Relaxed structures: Ge/Si0.6875Ge0.1875Sn0.125 on Si0.1875Ge0.8125(110)

Each layer is strained to the substrate's lattice, and an alloy is one quasirandom cell.

Bulk Si0.6875Ge0.1875Sn0.125, strained in its (110) plane (6 Ge, 22 Si and 4 Sn atoms), relaxed in r2SCAN+rVV10:
32
Lattice="7.9323 0 0 0 11.218 0 0 0 7.927" pbc="T T T"
Si 1.941 4.185 0.933
Ge 5.985 4.192 0.948
Si 3.939 5.492 0.895
Si 0.022 5.636 0.929
Si 1.99 9.853 0.932
Si 5.937 9.853 0.931
Si 3.979 11.113 0.862
Ge 7.907 0.014 0.967
Si 1.87 2.78 2.827
Ge 7.924 7.115 2.834
Sn 3.972 1.343 2.942
Ge 6.004 8.586 2.944
Si 7.909 1.398 2.978
Si 6.038 2.852 2.984
Sn 3.984 6.983 2.966
Ge 1.934 8.564 2.966
Si 0.003 0.04 4.981
Sn 2.053 4.096 4.985
Si 5.893 4.093 5
Sn 7.829 5.72 4.994
Si 1.948 9.85 5.022
Si 5.983 9.853 5.022
Si 4.094 5.561 5.063
Si 3.96 11.136 5.083
Si 7.918 1.392 6.93
Si 5.949 2.723 6.932
Si 3.976 1.349 6.97
Ge 3.989 7.026 6.958
Si 1.966 8.437 6.953
Si 5.98 8.455 6.976
Si 1.978 2.649 7.059
Si 7.928 7.149 7.065

A superlattice of the two layers (76 Ge, 44 Si and 8 Sn atoms), relaxed in r2SCAN:
128
Lattice="7.9323 0 0 0 11.218 0 0 0 31.8906" pbc="T T T"
Ge 5.953 4.177 0.919
Ge 3.982 0.01 1.02
Ge 1.989 4.173 0.964
Ge 0.004 5.621 0.97
Ge 3.973 5.611 0.972
Ge 2.004 9.807 0.953
Ge 5.939 9.804 1
Ge 7.925 11.207 0.961
Ge 0.007 1.393 2.973
Ge 3.967 1.414 3.006
Ge 1.981 2.825 3.006
Ge 5.96 2.818 2.969
Ge 0.008 6.974 3.006
Ge 3.965 6.981 2.996
Ge 1.985 8.405 2.97
Ge 5.955 8.387 2.99
Ge 3.97 0 4.996
Ge 1.982 4.195 5.021
Ge 5.955 4.196 4.993
Ge 0.004 5.607 5.021
Ge 3.967 5.603 5.009
Ge 1.986 9.801 4.984
Ge 5.951 9.798 4.991
Ge 0.001 11.215 4.984
Ge 0 1.384 7.002
Ge 3.968 1.385 7.007
Ge 1.983 2.795 7.017
Ge 5.951 2.799 7.002
Ge 0 7.005 7.018
Ge 3.968 7 7.011
Ge 1.985 8.415 7.005
Ge 5.949 8.415 7.01
Ge 1.98 4.191 9.021
Ge 5.95 4.191 9.017
Ge 3.965 5.604 9.016
Ge 7.931 5.608 9.019
Ge 1.982 9.805 9.019
Ge 5.949 9.805 9.02
Ge 3.966 11.214 9.012
Ge 7.93 11.216 9.016
Ge 3.965 1.385 11.014
Ge 7.928 1.38 11.033
Ge 1.981 2.794 11.024
Ge 5.946 2.8 11.031
Ge 3.965 7.003 11.016
Ge 7.928 7.004 11.021
Ge 1.981 8.413 11.032
Ge 5.945 8.416 11.031
Ge 3.961 0.006 13.024
Ge 1.985 4.199 13.018
Ge 5.938 4.198 13.04
Ge 3.959 5.621 13.022
Ge 7.929 5.601 13.014
Ge 7.928 11.198 13.044
Ge 1.987 9.791 13.056
Ge 5.936 9.788 13.059
Ge 0.003 1.403 15.029
Ge 3.952 1.402 15.027
Ge 1.965 2.835 15.04
Ge 0.002 6.972 15.028
Ge 5.955 2.804 15.055
Ge 3.95 6.966 15.065
Ge 1.966 8.411 15.091
Ge 5.952 8.385 15.079
Si 3.966 11.113 16.875
Ge 7.913 0.023 17.043
Si 1.934 4.215 17.006
Si 3.933 5.49 16.959
Si 0.018 5.628 16.996
Si 1.976 9.862 17.013
Si 5.941 9.862 16.966
Ge 5.983 4.217 17.068
Si 1.874 2.76 18.859
Ge 7.916 7.152 18.862
Sn 3.976 1.326 18.976
Si 7.904 1.4 19.046
Sn 3.987 7.007 19.01
Ge 1.935 8.579 19.037
Ge 5.997 8.619 18.994
Si 6.032 2.844 19.059
Si 0.003 0.048 21.043
Sn 2.054 4.103 21.007
Sn 7.827 5.729 21.016
Si 5.89 4.1 21.056
Si 4.094 5.571 21.101
Si 1.947 9.862 21.085
Si 5.982 9.867 21.077
Si 3.958 11.143 21.136
Si 3.975 1.363 23.017
Si 7.918 1.406 22.98
Si 5.948 2.733 22.984
Ge 3.987 7.034 22.998
Si 1.964 8.442 23
Si 5.979 8.46 23.017
Si 1.979 2.665 23.094
Si 7.928 7.151 23.099
Si 3.979 11.126 24.836
Ge 7.909 0.02 24.936
Si 1.943 4.197 24.896
Ge 5.984 4.204 24.917
Si 3.939 5.502 24.864
Si 0.023 5.643 24.894
Si 1.993 9.86 24.897
Si 5.935 9.86 24.895
Si 1.871 2.795 26.794
Ge 7.926 7.118 26.803
Sn 3.973 1.357 26.922
Si 7.913 1.413 26.937
Si 6.043 2.862 26.943
Sn 3.984 6.983 26.943
Ge 1.936 8.568 26.923
Ge 6.004 8.587 26.903
Si 0.007 0.058 28.931
Sn 2.047 4.099 28.963
Si 5.903 4.096 28.955
Si 4.098 5.551 29.04
Sn 7.829 5.733 28.977
Si 1.946 9.867 28.964
Si 5.994 9.874 28.963
Si 3.964 11.134 29.059
Si 3.988 1.349 30.943
Si 7.916 1.381 30.898
Si 5.943 2.724 30.876
Ge 4.003 7.071 30.888
Si 1.978 8.442 30.865
Si 5.978 8.485 30.9
Si 1.992 2.621 31.019
Si 7.926 7.184 31.039
